Relaxed structures from a DFT study of Ru substituting for Ni at the Σ5 (310)[001] symmetric tilt grain boundary in CsCl-type NiAl

They can include metastable forms and reference structures, such as a clean host or a free molecule. Learned potentials proposed many of the starting structures, and made any amorphous part.

A slab (Al84Ni83Ru, net moment 2 μB), relaxed in r2SCAN with the first 24 atoms held:
168
Lattice="8.5913 0 0 0 9.056 0 0 0 38.56" pbc="T T F"
Al 1.433 8.987 15.665
Al 4.297 8.987 15.665
Al 7.16 8.987 15.665
Al 1.433 2.622 16.239
Al 4.297 2.622 16.239
Al 7.16 2.622 16.239
Ni 0.001 7.125 16.329
Ni 2.865 7.125 16.329
Ni 5.728 7.125 16.329
Ni 0.001 0.925 17.533
Ni 2.865 0.925 17.533
Ni 5.728 0.925 17.533
Al 1.433 5.325 17.505
Al 4.297 5.325 17.505
Al 7.16 5.325 17.505
Ni 0.001 7.131 18.692
Ni 2.865 7.131 18.692
Ni 5.728 7.131 18.692
Al 1.433 2.632 18.786
Al 4.297 2.632 18.786
Al 7.16 2.632 18.786
Al 1.433 8.985 19.389
Al 4.297 8.985 19.389
Al 7.16 8.985 19.389
Al 4.298 8.843 6.462
Al 1.441 8.852 6.469
Al 7.154 8.852 6.47
Ni 0.001 4.611 6.609
Ni 2.901 4.605 6.593
Ni 5.69 4.604 6.594
Al 1.475 2.739 7.192
Al 4.297 2.736 7.214
Al 7.119 2.739 7.191
Ni 0.003 7.181 7.377
Ni 2.873 7.16 7.367
Ni 5.722 7.159 7.367
Ni 0.002 0.888 8.103
Ni 2.877 0.88 8.104
Ni 5.718 0.879 8.104
Al 1.467 5.415 8.299
Al 4.297 5.394 8.328
Al 7.127 5.414 8.299
Ru 0.001 3.528 9.15
Al 4.298 8.091 9.15
Al 7.157 8.088 9.15
Ni 2.892 3.507 9.191
Ni 5.702 3.507 9.192
Al 1.438 8.088 9.15
Al 1.446 1.675 10.022
Al 4.298 1.689 10.016
Al 7.149 1.675 10.022
Ni 0.001 6.268 10.124
Ni 2.877 6.305 10.146
Ni 5.718 6.305 10.146
Al 1.452 4.447 10.989
Al 4.297 4.444 10.984
Al 7.142 4.447 10.989
Ni 0.002 8.921 10.991
Ni 2.867 8.959 10.992
Ni 5.728 8.96 10.992
Ni 0.003 2.61 11.845
Ni 2.874 2.595 11.85
Ni 5.72 2.595 11.851
Al 1.435 7.174 11.933
Al 4.297 7.182 11.941
Al 7.159 7.174 11.934
Al 1.43 0.801 12.772
Al 4.297 0.8 12.781
Al 7.164 0.802 12.771
Ni 0.001 5.362 12.805
Ni 2.864 5.353 12.795
Ni 5.73 5.352 12.795
Al 1.435 3.541 13.664
Al 4.297 3.541 13.667
Al 7.16 3.541 13.663
Ni 0.002 8.09 13.776
Ni 2.863 8.096 13.777
Ni 5.732 8.096 13.777
Ni 0.001 1.704 14.515
Ni 2.865 1.691 14.534
Ni 5.729 1.691 14.533
Al 1.435 6.258 14.607
Al 4.297 6.259 14.605
Al 7.158 6.258 14.607
Ni 0.001 4.487 15.507
Ni 2.865 4.486 15.505
Ni 5.729 4.486 15.505
Ni 0.002 4.507 19.498
Ni 2.865 4.507 19.499
Ni 5.729 4.507 19.499
Al 1.433 6.27 20.427
Al 4.297 6.271 20.427
Al 7.161 6.27 20.427
Ni 0.001 1.699 20.488
Ni 2.865 1.698 20.487
Ni 5.729 1.698 20.488
Al 1.434 3.563 21.345
Al 4.297 3.563 21.345
Al 7.161 3.563 21.345
Ni 0.002 8.091 21.274
Ni 2.865 8.091 21.275
Ni 5.729 8.091 21.275
Ni 0.002 5.371 22.235
Ni 2.866 5.371 22.235
Ni 5.729 5.371 22.235
Al 1.433 0.814 22.254
Al 4.297 0.814 22.254
Al 7.161 0.814 22.254
Ni 0.002 2.644 23.147
Ni 2.866 2.645 23.149
Ni 5.73 2.645 23.149
Al 1.434 7.181 23.13
Al 4.298 7.181 23.131
Al 7.162 7.181 23.13
Al 1.434 4.464 24.048
Al 4.298 4.464 24.048
Al 7.162 4.464 24.048
Ni 0.003 8.975 24.059
Ni 2.866 8.975 24.059
Ni 5.73 8.975 24.059
Al 1.435 1.744 24.945
Al 4.299 1.743 24.945
Al 7.162 1.744 24.945
Ni 0.003 6.266 24.961
Ni 2.866 6.265 24.961
Ni 5.73 6.265 24.961
Ni 0.003 3.557 25.85
Ni 2.867 3.557 25.851
Ni 5.731 3.557 25.851
Al 1.435 8.073 25.861
Al 4.299 8.072 25.861
Al 7.163 8.073 25.861
Ni 0.003 0.86 26.746
Ni 2.867 0.86 26.746
Ni 5.731 0.86 26.746
Al 1.435 5.348 26.795
Al 4.299 5.348 26.795
Al 7.163 5.348 26.795
Al 1.436 2.678 27.666
Al 4.3 2.678 27.666
Al 7.163 2.678 27.666
Ni 0.004 7.144 27.661
Ni 2.868 7.144 27.661
Ni 5.731 7.144 27.661
Al 1.436 8.983 28.52
Al 4.299 8.983 28.519
Al 7.163 8.983 28.52
Ni 0.004 4.468 28.676
Ni 2.868 4.468 28.675
Ni 5.731 4.468 28.675
Ni 0.004 1.725 29.398
Ni 2.867 1.725 29.398
Ni 5.731 1.725 29.398
Al 1.436 6.29 29.569
Al 4.3 6.289 29.569
Al 7.163 6.29 29.569
Ni 0.004 8.13 30.229
Ni 2.868 8.13 30.229
Ni 5.731 8.13 30.229
Al 1.436 3.507 30.441
Al 4.3 3.507 30.442
Al 7.163 3.507 30.441
Al 1.436 0.708 31.291
Al 4.3 0.708 31.291
Al 7.164 0.708 31.291
Ni 0.004 2.458 32.028
Ni 2.868 2.458 32.028
Ni 5.732 2.458 32.028

A slab (Al84Ni83Ru, net moment 1.6 μB), relaxed in r2SCAN with the first 24 atoms held:
168
Lattice="8.5913 0 0 0 9.056 0 0 0 38.56" pbc="T T F"
Al 1.433 8.987 15.665
Al 4.297 8.987 15.665
Al 7.16 8.987 15.665
Al 1.433 2.622 16.239
Al 4.297 2.622 16.239
Al 7.16 2.622 16.239
Ni 0.001 7.125 16.329
Ni 2.865 7.125 16.329
Ni 5.728 7.125 16.329
Ni 0.001 0.925 17.533
Ni 2.865 0.925 17.533
Ni 5.728 0.925 17.533
Al 1.433 5.325 17.505
Al 4.297 5.325 17.505
Al 7.16 5.325 17.505
Ni 0.001 7.131 18.692
Ni 2.865 7.131 18.692
Ni 5.728 7.131 18.692
Al 1.433 2.632 18.786
Al 4.297 2.632 18.786
Al 7.16 2.632 18.786
Al 1.433 8.985 19.389
Al 4.297 8.985 19.389
Al 7.16 8.985 19.389
Al 1.485 8.879 6.484
Al 4.298 8.866 6.493
Al 7.111 8.878 6.483
Ni 0.001 4.55 6.638
Ni 2.875 4.589 6.622
Ni 5.719 4.589 6.622
Al 1.451 2.727 7.232
Al 4.297 2.749 7.239
Al 7.143 2.727 7.232
Ru 0.003 7.141 7.325
Ni 2.913 7.144 7.396
Ni 5.683 7.144 7.395
Ni 0.002 0.904 8.132
Ni 2.885 0.912 8.138
Ni 5.71 0.912 8.138
Al 1.457 5.356 8.333
Al 4.298 5.369 8.339
Al 7.137 5.357 8.333
Al 1.435 8.085 9.15
Al 7.16 8.085 9.149
Ni 0.001 3.478 9.184
Ni 2.87 3.504 9.212
Ni 5.724 3.504 9.213
Al 4.298 8.089 9.175
Al 1.437 1.695 10.025
Al 4.298 1.696 10.039
Al 7.159 1.694 10.025
Ni 0.002 6.277 10.126
Ni 2.869 6.28 10.159
Ni 5.725 6.279 10.159
Al 1.431 4.432 10.979
Al 4.298 4.433 10.992
Al 7.164 4.432 10.979
Ni 0.002 8.97 10.99
Ni 2.855 8.953 10.988
Ni 5.74 8.952 10.988
Ni 0.002 2.602 11.849
Ni 2.862 2.599 11.852
Ni 5.734 2.599 11.852
Al 1.428 7.181 11.931
Al 4.297 7.184 11.939
Al 7.167 7.181 11.931
Al 1.433 0.804 12.778
Al 4.297 0.802 12.774
Al 7.161 0.804 12.778
Ni 0.002 5.356 12.776
Ni 2.864 5.357 12.794
Ni 5.731 5.357 12.794
Al 1.432 3.543 13.664
Al 4.297 3.541 13.665
Al 7.162 3.543 13.664
Ni 0.002 8.098 13.781
Ni 2.864 8.095 13.776
Ni 5.731 8.095 13.776
Ni 0.001 1.692 14.535
Ni 2.865 1.694 14.532
Ni 5.729 1.694 14.532
Al 1.43 6.258 14.601
Al 4.297 6.258 14.604
Al 7.164 6.258 14.601
Ni 0.001 4.485 15.511
Ni 2.864 4.488 15.504
Ni 5.731 4.488 15.503
Ni 0.002 4.506 19.498
Ni 2.865 4.506 19.499
Ni 5.729 4.506 19.499
Al 1.433 6.27 20.427
Al 4.297 6.27 20.427
Al 7.161 6.27 20.427
Ni 0.001 1.7 20.488
Ni 2.865 1.698 20.487
Ni 5.729 1.698 20.488
Al 1.434 3.563 21.345
Al 4.297 3.563 21.346
Al 7.161 3.563 21.345
Ni 0.002 8.091 21.275
Ni 2.865 8.091 21.275
Ni 5.729 8.091 21.275
Ni 0.002 5.371 22.235
Ni 2.866 5.371 22.235
Ni 5.729 5.371 22.235
Al 1.433 0.814 22.254
Al 4.297 0.814 22.254
Al 7.161 0.814 22.254
Ni 0.003 2.644 23.149
Ni 2.866 2.644 23.149
Ni 5.73 2.644 23.149
Al 1.434 7.18 23.13
Al 4.298 7.18 23.13
Al 7.162 7.18 23.13
Al 1.435 4.463 24.048
Al 4.298 4.463 24.048
Al 7.162 4.463 24.048
Ni 0.003 8.974 24.059
Ni 2.866 8.975 24.059
Ni 5.73 8.975 24.059
Al 1.435 1.743 24.945
Al 4.299 1.743 24.945
Al 7.162 1.743 24.945
Ni 0.003 6.264 24.961
Ni 2.867 6.264 24.961
Ni 5.73 6.264 24.961
Ni 0.003 3.555 25.85
Ni 2.867 3.556 25.851
Ni 5.731 3.556 25.851
Al 1.435 8.071 25.861
Al 4.299 8.071 25.861
Al 7.163 8.071 25.861
Ni 0.003 0.858 26.746
Ni 2.867 0.858 26.746
Ni 5.731 0.858 26.746
Al 1.435 5.347 26.796
Al 4.299 5.347 26.796
Al 7.163 5.347 26.796
Al 1.436 2.676 27.666
Al 4.3 2.676 27.666
Al 7.163 2.676 27.666
Ni 0.004 7.142 27.66
Ni 2.868 7.142 27.66
Ni 5.731 7.142 27.66
Al 1.436 8.982 28.519
Al 4.3 8.982 28.519
Al 7.163 8.982 28.519
Ni 0.004 4.466 28.676
Ni 2.868 4.466 28.675
Ni 5.731 4.466 28.675
Ni 0.004 1.723 29.398
Ni 2.867 1.723 29.397
Ni 5.731 1.723 29.397
Al 1.436 6.288 29.569
Al 4.3 6.288 29.569
Al 7.163 6.288 29.569
Ni 0.004 8.128 30.229
Ni 2.867 8.128 30.229
Ni 5.731 8.128 30.229
Al 1.436 3.505 30.442
Al 4.3 3.505 30.442
Al 7.163 3.505 30.442
Al 1.436 0.706 31.291
Al 4.3 0.706 31.291
Al 7.164 0.706 31.291
Ni 0.004 2.456 32.029
Ni 2.868 2.456 32.029
Ni 5.732 2.456 32.029

A slab (Al84Ni83Ru, net moment 1.3 μB), relaxed in r2SCAN with the first 24 atoms held:
168
Lattice="8.5913 0 0 0 9.056 0 0 0 38.56" pbc="T T F"
Al 1.433 8.987 15.665
Al 4.297 8.987 15.665
Al 7.16 8.987 15.665
Al 1.433 2.622 16.239
Al 4.297 2.622 16.239
Al 7.16 2.622 16.239
Ni 0.001 7.125 16.329
Ni 2.865 7.125 16.329
Ni 5.728 7.125 16.329
Ni 0.001 0.925 17.533
Ni 2.865 0.925 17.533
Ni 5.728 0.925 17.533
Al 1.433 5.325 17.505
Al 4.297 5.325 17.505
Al 7.16 5.325 17.505
Ni 0.001 7.131 18.692
Ni 2.865 7.131 18.692
Ni 5.728 7.131 18.692
Al 1.433 2.632 18.786
Al 4.297 2.632 18.786
Al 7.16 2.632 18.786
Al 1.433 8.985 19.389
Al 4.297 8.985 19.389
Al 7.16 8.985 19.389
Al 1.434 8.825 6.5
Al 4.298 8.825 6.5
Al 7.162 8.825 6.5
Ni 0.002 4.574 6.643
Ni 2.865 4.574 6.643
Ni 5.729 4.574 6.643
Al 1.434 2.725 7.248
Al 4.298 2.725 7.248
Al 7.161 2.725 7.248
Ni 0.002 7.135 7.399
Ni 2.866 7.136 7.399
Ni 5.73 7.136 7.399
Ni 0.002 0.877 8.125
Ni 2.866 0.877 8.125
Ni 5.73 0.877 8.125
Al 1.434 5.374 8.339
Al 4.298 5.374 8.339
Al 7.161 5.374 8.339
Ni 0.002 3.506 9.208
Ni 2.866 3.506 9.209
Ni 5.73 3.506 9.209
Al 1.434 8.079 9.167
Al 4.298 8.079 9.167
Al 7.162 8.079 9.167
Al 1.434 1.692 10.019
Al 4.298 1.692 10.019
Al 7.162 1.692 10.019
Ni 2.866 6.283 10.15
Ni 5.729 6.283 10.15
Ni 0.002 6.283 10.15
Al 1.434 4.436 10.986
Al 4.298 4.436 10.986
Al 7.161 4.436 10.986
Ni 0.002 8.957 10.995
Ni 2.866 8.957 10.995
Ni 5.73 8.957 10.995
Ni 0.002 2.598 11.844
Ni 2.866 2.598 11.845
Ni 5.73 2.598 11.845
Al 1.434 7.179 11.937
Al 4.297 7.179 11.937
Al 7.161 7.179 11.937
Al 1.433 0.805 12.777
Al 4.297 0.804 12.777
Al 7.161 0.805 12.777
Ni 0.002 5.354 12.795
Ni 2.865 5.354 12.795
Ni 5.729 5.354 12.795
Al 1.434 3.539 13.663
Al 4.298 3.539 13.663
Al 7.161 3.539 13.663
Ni 0.002 8.096 13.777
Ni 2.866 8.096 13.777
Ni 5.73 8.096 13.777
Ni 0.001 1.692 14.533
Ni 2.865 1.693 14.533
Ni 5.729 1.693 14.532
Al 1.433 6.258 14.605
Al 4.297 6.258 14.604
Al 7.161 6.258 14.605
Ni 0.001 4.485 15.503
Ni 2.865 4.486 15.504
Ni 5.729 4.486 15.504
Ni 0.002 4.505 19.498
Ni 2.866 4.507 19.499
Ni 5.729 4.507 19.499
Al 1.433 6.271 20.426
Al 4.297 6.271 20.427
Al 7.161 6.271 20.426
Ni 0.001 1.698 20.488
Ni 2.866 1.698 20.489
Ni 5.728 1.698 20.489
Al 1.434 3.562 21.345
Al 4.297 3.563 21.345
Al 7.16 3.562 21.345
Ni 0.001 8.091 21.276
Ni 2.865 8.091 21.275
Ni 5.729 8.091 21.275
Ni 0.002 5.369 22.23
Ni 2.865 5.373 22.234
Ni 5.731 5.373 22.234
Al 1.435 0.814 22.254
Al 4.297 0.813 22.257
Al 7.16 0.814 22.254
Ni 0.002 2.645 23.149
Ni 2.868 2.644 23.149
Ni 5.728 2.644 23.149
Al 1.432 7.18 23.132
Al 4.298 7.182 23.13
Al 7.164 7.18 23.132
Al 1.433 4.466 24.046
Al 4.298 4.464 24.047
Al 7.163 4.466 24.046
Ni 0.002 8.975 24.056
Ni 2.864 8.973 24.064
Ni 5.732 8.973 24.064
Al 1.437 1.743 24.943
Al 7.16 1.743 24.942
Al 4.298 1.74 24.951
Ni 0.002 6.268 24.972
Ni 2.865 6.268 24.957
Ni 5.732 6.268 24.957
Ni 0.003 3.556 25.846
Ni 2.862 3.557 25.846
Ni 5.735 3.557 25.845
Al 1.429 8.072 25.87
Al 4.298 8.072 25.863
Al 7.168 8.072 25.87
Ni 0.003 0.87 26.738
Ni 2.855 0.85 26.754
Ni 5.742 0.85 26.754
Al 1.434 5.346 26.793
Al 4.299 5.349 26.786
Al 7.164 5.346 26.793
Al 4.299 2.681 27.647
Al 1.434 2.673 27.665
Al 7.164 2.673 27.665
Ni 0.004 7.127 27.681
Ni 2.864 7.141 27.663
Ni 5.733 7.141 27.663
Al 1.424 8.989 28.541
Al 4.299 8.985 28.513
Al 7.174 8.989 28.541
Ni 0.002 4.442 28.668
Ni 2.863 4.47 28.661
Ni 5.736 4.47 28.661
Ni 2.885 1.74 29.384
Ni 5.713 1.74 29.384
Ni 0.003 1.763 29.436
Al 1.458 6.267 29.587
Al 4.299 6.288 29.559
Al 7.139 6.267 29.586
Ni 2.903 8.142 30.249
Ni 5.694 8.142 30.248
Al 4.299 3.539 30.423
Ru 0.003 8.124 30.358
Al 1.457 3.515 30.451
Al 7.141 3.515 30.451
Al 4.299 0.749 31.306
Al 1.5 0.777 31.335
Al 7.098 0.777 31.335
Ni 0.003 2.496 32.03
Ni 2.921 2.527 32.06
Ni 5.677 2.527 32.061
